Relaxed surfaces of ZnCdO2 (Pna21)

Miller indices refer to the conventional cell with roughly a = 5.8 Å, b = 7.0 Å, c = 5.5 Å. A slab's termination, or an adsorbate's site, needn't be the most stable one. Unless it was free, the lattice is the bulk crystal's, which may come from another functional.

A (100) slab (8 Cd, 16 O and 8 Zn atoms), relaxed in r2SCAN:
32
Lattice="5.4522 0 0 0 6.8912 0 0 0 24.4084" pbc="T T F"
O 4.946 4.414 7.209
O 4.682 0.741 7.446
Cd 2.867 4.354 7.46
Zn 2.874 0.846 7.788
Zn 5.422 6.016 8.146
Cd 5.431 2.587 8.201
O 1.939 6.141 8.199
O 2.181 2.514 8.396
O 4.891 5.894 10.119
Zn 2.712 2.593 10.342
O 4.665 2.709 10.33
Cd 2.691 6.008 10.316
Cd 5.397 0.847 11.175
O 1.923 4.171 11.157
Zn 5.407 4.311 11.157
O 2.161 0.983 11.328
O 4.887 4.429 13.08
Cd 2.671 4.292 13.233
O 4.65 0.725 13.251
Zn 2.681 0.865 13.251
Cd 5.417 2.563 14.092
Zn 5.438 6.038 14.066
O 1.939 6.155 14.078
O 2.165 2.449 14.289
O 4.907 5.959 16.012
O 4.665 2.696 16.209
Cd 2.705 6.033 16.207
Zn 2.696 2.571 16.262
Zn 0.148 4.292 16.62
Cd 0.141 0.909 16.948
O 1.956 4.187 16.962
O 2.22 0.968 17.2

A (010) slab (8 Cd, 16 O and 8 Zn atoms), relaxed in r2SCAN:
32
Lattice="5.4522 0 0 0 5.8959 0 0 0 26.6777" pbc="T T F"
O 4.906 5.351 7.199
O 1.926 3.257 7.421
Cd 2.822 5.171 7.454
Zn 0.12 3.655 7.616
O 4.656 2.611 8.943
Cd 5.44 0.58 8.975
Zn 2.692 2.452 9.007
O 2.194 0.553 9.132
O 2.183 3.517 10.629
Zn 2.715 5.425 10.746
Cd 5.419 3.493 10.82
O 4.681 5.549 10.847
O 1.951 0.346 12.354
Zn 5.436 0.446 12.468
Cd 2.69 2.406 12.46
O 4.908 2.347 12.617
O 4.908 5.295 14.06
Zn 5.436 3.394 14.21
Cd 2.69 5.354 14.217
O 1.951 3.294 14.323
O 4.681 2.601 15.83
Cd 5.419 0.545 15.858
Zn 2.715 2.477 15.932
O 2.183 0.569 16.049
O 2.194 3.501 17.546
Cd 5.44 3.528 17.703
Zn 2.692 5.4 17.671
O 4.656 5.559 17.734
Zn 0.12 0.707 19.061
Cd 2.822 2.223 19.224
O 1.926 0.309 19.257
O 4.906 2.403 19.479

A (120) slab (16 Cd, 32 O and 16 Zn atoms), relaxed in r2SCAN:
64
Lattice="5.4522 0 0 0 13.6577 0 0 0 24.6336" pbc="T T F"
O 1.961 13.59 7.18
O 2.214 3.552 7.324
O 1.949 10.037 7.395
O 2.212 6.833 7.556
Cd 0.13 6.872 7.649
Cd 0.153 3.411 7.655
Zn 0.207 13.577 7.744
Zn 0.158 10.218 7.765
Cd 2.71 1.655 8.189
Cd 2.706 11.866 8.196
Zn 2.708 5.133 8.287
Zn 2.697 8.533 8.301
O 4.896 11.911 8.289
O 4.893 1.524 8.436
O 4.662 8.682 8.359
O 4.67 5.132 8.528
O 1.92 5.01 10.146
O 1.936 1.489 10.316
O 2.157 8.637 10.266
Zn 5.437 1.637 10.373
Zn 5.424 5.035 10.379
O 2.183 11.941 10.433
Cd 5.41 8.511 10.47
Cd 5.432 11.949 10.478
O 4.892 3.333 11.197
Cd 2.662 6.735 11.232
O 4.653 0.131 11.327
Cd 2.67 3.303 11.275
Zn 2.674 10.239 11.274
Zn 2.686 13.64 11.298
O 4.877 6.613 11.415
O 4.63 10.231 11.54
O 1.904 10.13 13.094
O 2.151 0.091 13.219
O 1.927 6.573 13.307
Zn 5.412 6.722 13.335
O 2.166 3.37 13.437
Cd 5.396 3.401 13.358
Zn 5.4 10.123 13.36
Cd 5.389 13.626 13.402
Cd 2.706 8.413 14.156
O 4.91 8.421 14.201
Cd 2.683 11.85 14.163
Zn 2.698 1.669 14.255
Zn 2.711 5.067 14.261
O 4.662 5.214 14.317
O 4.883 11.724 14.367
O 4.647 1.694 14.488
O 1.944 1.572 16.105
O 2.167 5.18 16.198
Zn 5.434 1.571 16.347
O 2.17 8.45 16.345
O 1.936 11.68 16.275
Zn 5.423 11.829 16.333
Cd 5.436 5.049 16.444
Cd 5.432 8.496 16.437
Zn 2.933 6.784 16.89
Zn 2.884 10.143 16.869
Cd 2.879 3.293 16.979
Cd 2.856 13.489 16.985
O 4.938 13.529 17.078
O 4.675 10.324 17.238
O 4.94 3.152 17.31
O 4.687 6.771 17.453

A (110) slab (12 Cd, 24 O and 12 Zn atoms), relaxed in r2SCAN with the first 16 atoms held:
48
Lattice="5.4522 0 0 0 9.0691 0 0 0 27.0544" pbc="T T F"
Cd 5.434 0.915 11.67
O 2.201 0.855 11.805
Zn 2.724 8.035 12.047
O 4.689 7.994 12.2
Zn 5.45 4.087 12.733
O 1.963 3.93 12.75
Zn 2.724 2.175 13.181
O 4.689 2.333 13.164
O 1.963 7.338 13.714
Zn 5.45 7.296 13.867
O 4.927 5.408 14.11
Cd 2.708 5.348 14.244
Cd 5.434 1.501 15.048
O 2.201 1.643 15.01
Cd 2.708 8.595 15.346
O 4.927 8.452 15.384
O 2.21 6.103 7.304
Cd 0.12 5.968 7.358
O 4.684 4.088 7.679
Zn 2.87 4.445 7.869
O 1.962 0.117 8.267
Zn 0.142 0.123 8.593
Zn 2.715 7.467 8.599
O 4.694 7.518 8.633
Zn 5.449 3.435 9.325
O 1.957 3.516 9.27
O 4.909 1.567 9.641
Cd 2.702 1.504 9.708
O 2.206 6.896 10.503
Cd 5.443 6.71 10.592
O 4.929 4.595 10.888
Cd 2.713 4.794 10.906
Cd 5.431 4.736 16.141
O 2.203 4.693 16.29
Zn 2.735 2.806 16.516
O 4.698 2.752 16.697
O 1.959 7.776 17.233
Zn 5.449 7.967 17.249
O 4.695 6.191 17.624
Zn 2.734 6.031 17.677
O 1.98 2.123 18.243
Zn 0.003 2.047 18.436
Cd 2.852 0.172 18.52
O 4.95 0.192 18.587
Cd 0.127 5.27 19.369
O 2.222 5.549 19.487
Cd 2.882 3.543 19.61
O 4.964 3.293 19.848

A (320) slab (28 Cd, 56 O and 28 Zn atoms), relaxed in r2SCAN:
112
Lattice="5.4522 0 0 0 23.8 0 0 0 24.9661" pbc="T T F"
O 1.927 23.238 7.154
O 1.931 5.363 7.31
O 4.902 21.21 7.258
O 4.66 3.603 7.392
O 4.911 15.172 7.379
O 2.203 17.483 7.389
Cd 2.8 21.338 7.409
O 4.654 9.402 7.507
Cd 0.081 11.32 7.542
O 2.178 11.474 7.514
Cd 2.818 15.442 7.515
Zn 0.103 5.225 7.607
Cd 0.12 17.175 7.574
Zn 0.141 22.92 7.587
Zn 2.832 3.779 7.668
Zn 2.841 9.736 7.739
Cd 2.686 0.472 8.883
O 4.907 6.504 8.918
O 1.925 8.55 8.931
O 4.892 0.266 8.979
Cd 5.42 2.392 9.01
Cd 2.696 6.52 8.968
Zn 5.414 8.408 8.975
O 2.178 2.604 9.065
Zn 2.709 12.432 9.127
O 4.677 12.525 9.145
O 1.941 14.225 9.072
Zn 5.425 14.332 9.053
Zn 2.708 18.307 9.078
Cd 5.437 20.226 9.119
O 2.198 20.206 9.198
O 4.667 18.196 9.261
O 1.937 17.338 10.625
O 1.954 23.098 10.635
O 4.908 15.334 10.705
Zn 5.44 23.222 10.699
Zn 2.717 3.485 10.772
Cd 5.428 5.444 10.788
O 4.904 9.224 10.751
Cd 2.691 9.4 10.823
O 2.186 11.546 10.844
Cd 2.69 15.291 10.84
Zn 5.428 17.233 10.805
Zn 2.711 21.293 10.78
O 4.678 21.422 10.815
O 4.685 3.382 10.866
O 2.199 5.393 10.861
Cd 5.419 11.369 10.858
O 4.908 0.497 12.261
O 1.946 2.481 12.263
Cd 2.687 0.42 12.364
Zn 5.43 2.397 12.388
Cd 2.684 18.29 12.445
Zn 2.692 6.383 12.507
O 4.658 6.557 12.506
O 1.932 8.192 12.46
Zn 5.418 8.367 12.459
O 4.901 18.116 12.487
Cd 5.41 20.259 12.521
O 2.175 20.434 12.479
Zn 2.704 12.352 12.578
Cd 5.413 14.329 12.602
O 4.672 12.268 12.703
O 2.182 14.253 12.705
O 4.912 3.203 14.122
Cd 2.693 3.38 14.108
Cd 5.417 5.35 14.143
O 4.925 9.356 14.105
O 1.959 11.368 14.1
Cd 5.416 23.258 14.126
O 2.178 5.525 14.215
Cd 2.702 9.305 14.178
Zn 5.443 11.264 14.194
O 1.952 17.127 14.151
Zn 5.437 17.257 14.186
Zn 2.702 21.317 14.161
Zn 2.714 15.327 14.267
O 4.68 15.451 14.331
O 4.663 21.211 14.341
O 2.182 23.215 14.261
O 1.941 20.353 15.705
O 1.951 2.224 15.821
Zn 5.435 2.317 15.839
Cd 2.711 18.323 15.847
O 4.925 18.343 15.768
Zn 2.699 0.418 15.913
O 4.668 0.524 15.894
O 4.904 12.146 15.901
Zn 5.434 20.243 15.888
O 4.651 6.199 16.035
Zn 2.688 6.341 15.991
O 2.181 8.245 16.048
Cd 5.422 8.229 15.998
Cd 2.694 12.357 15.956
O 2.166 14.484 15.988
Cd 5.412 14.277 16.083
Zn 0.115 5.013 17.227
Zn 0.106 10.971 17.298
Cd 2.807 3.429 17.424
Zn 2.829 9.524 17.359
Zn 2.867 15.629 17.379
Cd 2.846 21.374 17.392
O 4.904 3.275 17.452
O 1.928 5.347 17.459
Cd 0.092 23.107 17.451
O 1.934 11.146 17.574
Cd 0.074 17.212 17.557
O 4.929 21.066 17.577
O 2.185 23.377 17.587
O 4.657 9.387 17.656
O 2.176 17.339 17.708
O 4.653 15.311 17.812

A (210) slab (16 Cd, 32 O and 16 Zn atoms), relaxed in r2SCAN with the first 25 atoms held:
64
Lattice="5.4522 0 0 0 14.9904 0 0 0 24.6958" pbc="T T F"
O 2.201 7.137 10.233
O 4.927 10.999 10.499
Cd 2.708 11.146 10.505
Cd 5.434 13.12 10.811
O 2.201 13.267 10.817
O 4.927 2.138 11.083
Cd 2.708 2.041 11.194
O 1.963 4.099 11.283
Zn 5.45 4.013 11.416
Zn 2.724 7.986 11.942
O 4.689 8.141 11.972
O 1.963 9.789 12.055
Zn 5.45 9.944 12.085
Zn 2.724 13.917 12.611
O 4.689 13.832 12.744
Cd 5.434 0.899 12.833
O 2.201 0.801 12.944
O 4.927 4.663 13.21
Cd 2.708 4.81 13.215
Cd 5.434 6.784 13.522
O 2.201 6.932 13.527
O 4.927 10.793 13.793
Cd 2.708 10.696 13.904
O 1.963 12.753 13.993
Zn 5.45 12.668 14.126
O 4.671 11.507 7.304
Zn 2.85 11.774 7.542
O 2.189 13.526 7.535
Cd 0.087 13.407 7.561
O 4.925 2.365 7.79
Cd 2.83 2.603 7.965
O 2.217 4.645 8.102
Cd 0.128 4.329 8.244
O 4.915 8.447 8.419
O 1.937 10.406 8.535
Cd 2.813 8.439 8.609
Zn 5.409 10.292 8.618
Zn 2.723 14.359 9.216
O 1.957 1.164 9.324
Zn 5.441 1.303 9.333
O 4.689 14.487 9.25
Zn 2.727 5.265 9.877
O 4.69 5.181 10.025
Cd 5.442 7.243 10.11
Zn 2.702 1.642 14.677
O 4.666 1.799 14.677
O 1.956 3.459 14.775
Zn 5.446 3.588 14.811
Zn 2.689 7.545 15.394
O 4.653 7.428 15.472
O 2.177 9.431 15.637
Cd 5.418 9.462 15.556
O 4.911 13.364 15.94
Cd 2.69 13.547 15.987
Cd 0.095 0.45 16.082
O 2.191 0.627 16.228
O 4.91 4.35 16.525
Cd 2.809 4.479 16.499
Zn 0.116 6.106 16.513
O 1.937 6.389 16.742
Zn 2.831 10.562 17.074
Zn 0.118 12.019 17.176
O 4.661 10.412 17.346
O 1.944 12.15 17.467

A (210) slab (32 Cd, 64 O and 32 Zn atoms), relaxed in r2SCAN:
128
Lattice="5.4522 0 0 0 29.9809 0 0 0 25.3649" pbc="T T F"
O 4.671 27.087 7.119
O 1.941 28.819 7.24
Zn 2.844 27.209 7.429
Zn 0.109 28.674 7.515
O 4.663 2.934 7.817
Zn 2.849 3.235 8.093
Cd 0.093 4.829 8.101
O 2.191 4.993 8.077
O 4.651 17.794 8.088
Zn 2.83 18.062 8.344
Cd 0.063 19.699 8.34
O 2.166 19.812 8.319
O 4.925 8.867 8.489
O 4.904 23.566 8.465
Cd 5.414 25.643 8.542
O 2.179 25.849 8.643
Cd 2.831 9.098 8.67
Cd 2.81 23.768 8.658
O 2.212 11.131 8.891
O 4.915 29.841 8.928
Cd 0.123 10.809 9.036
Cd 2.699 29.85 8.984
Zn 5.422 1.752 9.142
O 1.935 1.899 9.115
O 4.902 14.732 9.214
Cd 2.799 14.73 9.411
Zn 5.396 16.581 9.393
O 1.923 16.7 9.351
Zn 2.726 5.813 9.758
O 4.697 5.91 9.797
O 1.963 7.601 9.969
Zn 5.443 7.715 9.962
Zn 2.702 20.641 10.001
O 4.668 20.768 10.04
Zn 5.414 22.589 10.04
O 1.927 22.436 10.076
Zn 2.713 26.592 10.448
O 4.678 26.478 10.523
Zn 2.719 11.642 10.701
O 2.195 28.479 10.713
Cd 5.421 28.53 10.652
O 4.678 11.553 10.864
O 4.902 2.403 10.985
Cd 5.426 13.621 10.966
Cd 2.687 2.571 11.091
O 2.181 13.498 11.09
O 2.19 4.706 11.345
O 4.898 17.28 11.276
Cd 2.677 17.436 11.336
Cd 5.419 4.522 11.355
Cd 5.402 19.397 11.601
O 2.175 19.564 11.602
O 4.918 8.477 11.748
O 4.885 23.475 11.747
O 1.936 25.45 11.837
Cd 2.699 8.386 11.892
Cd 2.672 23.387 11.921
Zn 5.413 25.364 11.958
O 1.949 10.439 12.065
Zn 5.434 10.329 12.207
O 1.928 1.132 12.521
Zn 5.421 1.304 12.535
Zn 2.684 29.303 12.453
O 4.654 29.48 12.472
Zn 2.695 14.307 12.83
O 4.654 14.479 12.844
O 1.928 16.112 12.893
Zn 5.41 16.289 12.912
Zn 2.708 5.283 13.158
O 4.675 5.173 13.3
Zn 2.687 20.228 13.407
Cd 5.398 22.206 13.444
Cd 5.425 7.225 13.473
O 4.662 20.142 13.528
O 2.192 7.134 13.617
O 2.158 22.118 13.618
O 4.901 26.029 13.763
Cd 2.675 26.195 13.764
O 4.916 10.906 14.02
Cd 2.693 11.089 14.01
Cd 5.403 28.156 14.029
O 2.172 28.312 14.089
O 4.907 2.113 14.275
Cd 5.414 13.041 14.274
Cd 2.7 1.991 14.399
O 2.176 13.208 14.38
O 1.952 4.059 14.501
Zn 5.445 3.969 14.664
Cd 2.695 17.062 14.713
O 4.921 17.114 14.652
O 1.952 19.115 14.842
Zn 5.439 19 14.917
Zn 2.688 23.004 15.325
O 4.653 23.157 15.289
O 1.942 24.824 15.325
Zn 2.717 7.896 15.403
O 4.689 8.011 15.396
Zn 5.428 24.952 15.364
O 1.971 9.702 15.568
Zn 0 9.798 15.607
Cd 0.073 0.881 15.954
O 4.649 28.892 16.014
Zn 2.67 29.011 15.972
O 2.176 0.88 16.151
O 4.661 13.712 16.25
Zn 2.696 13.859 16.223
Cd 2.849 4.802 16.329
Cd 5.425 15.743 16.381
O 2.189 15.752 16.437
O 4.938 4.481 16.474
Cd 0.104 6.514 16.695
O 4.905 19.743 16.722
Cd 0.084 21.824 16.707
Cd 2.688 19.949 16.823
O 2.199 6.745 16.876
O 2.178 22.026 16.9
O 4.892 25.78 17.045
Cd 2.789 25.894 17.025
Zn 0.104 27.53 17.021
O 4.917 10.619 17.288
Cd 2.819 10.782 17.264
Zn 0.123 12.376 17.272
O 1.925 27.798 17.276
O 1.937 12.678 17.548
Zn 2.835 16.919 17.85
Zn 0.117 18.383 17.936
O 4.667 16.773 18.125
O 1.945 18.505 18.246

A (110) slab (24 Cd, 48 O and 24 Zn atoms), relaxed in r2SCAN:
96
Lattice="5.4522 0 0 0 18.1383 0 0 0 28.1946" pbc="T T F"
O 2.223 15.803 7.171
Cd 0.146 15.54 7.416
O 4.926 13.544 7.602
Cd 2.835 13.839 7.704
O 2.189 9.967 8.439
O 2.215 0.743 8.515
Cd 0.088 9.849 8.498
Cd 0.124 0.745 8.611
Zn 2.712 17.029 8.597
O 4.672 7.946 8.799
O 4.684 16.941 8.799
Zn 2.855 8.296 8.976
O 1.95 3.883 9.403
Zn 5.432 13.072 9.418
O 1.944 12.966 9.468
Zn 2.695 2.151 9.736
O 4.669 2.278 9.815
Zn 0.139 3.943 9.766
Zn 2.714 11.216 9.841
O 4.679 11.32 9.85
O 1.938 16.329 10.335
O 1.944 7.341 10.363
Zn 5.433 7.274 10.438
Zn 5.43 16.27 10.53
Cd 2.701 5.325 10.784
O 4.906 5.403 10.78
O 4.9 14.399 10.819
Cd 2.679 14.381 10.981
O 2.172 1.63 11.645
O 2.186 10.681 11.692
Cd 5.416 1.458 11.777
Cd 5.42 10.539 11.764
Cd 2.663 17.647 11.918
O 4.91 8.408 12.022
Cd 2.695 8.561 12.04
O 4.891 17.477 11.999
Cd 5.431 4.789 12.84
O 2.189 4.718 12.895
Cd 5.403 13.786 12.881
O 2.173 13.728 13.018
Zn 2.69 2.823 13.123
Zn 2.697 11.833 13.209
O 4.659 2.793 13.312
O 4.661 11.788 13.384
O 1.939 16.833 13.843
Zn 5.422 16.967 13.844
O 1.917 7.742 13.892
Zn 5.411 7.939 13.876
Zn 2.685 5.99 14.319
O 4.643 6.187 14.303
Zn 2.696 15.099 14.351
O 4.665 15.234 14.351
O 1.935 2.14 14.81
O 1.933 11.136 14.882
Zn 5.424 2.096 14.985
Zn 5.416 11.105 15.072
O 4.899 0.201 15.176
Cd 2.677 0.143 15.313
O 4.915 9.21 15.3
Cd 2.705 9.139 15.354
Cd 5.421 5.367 16.154
O 2.184 5.521 16.173
O 2.164 14.59 16.195
Cd 5.389 14.42 16.276
Cd 2.694 3.389 16.43
Cd 2.69 12.47 16.418
O 4.912 3.247 16.503
O 4.898 12.298 16.549
Cd 5.405 17.685 17.214
O 2.18 8.526 17.414
Cd 5.428 8.603 17.411
O 2.174 17.668 17.375
Zn 2.704 15.797 17.664
O 4.67 6.587 17.832
Zn 2.707 6.655 17.756
O 4.664 15.738 17.86
O 1.953 2.608 18.345
Zn 5.44 2.713 18.354
Zn 2.866 9.985 18.429
O 1.943 11.651 18.379
Zn 5.422 11.777 18.458
O 4.67 0.963 18.727
Zn 2.706 0.856 18.777
O 4.676 10.045 18.792
Zn 0.128 5.633 19.218
O 1.946 5.983 19.395
O 1.958 15.126 19.396
Cd 2.85 13.183 19.584
Zn 5.438 15.038 19.598
Cd 2.814 4.079 19.697
O 4.941 13.186 19.68
O 4.916 3.962 19.755
Cd 0.109 0.09 20.491
O 2.2 0.384 20.593
Cd 2.872 16.527 20.778
O 4.949 16.264 21.023
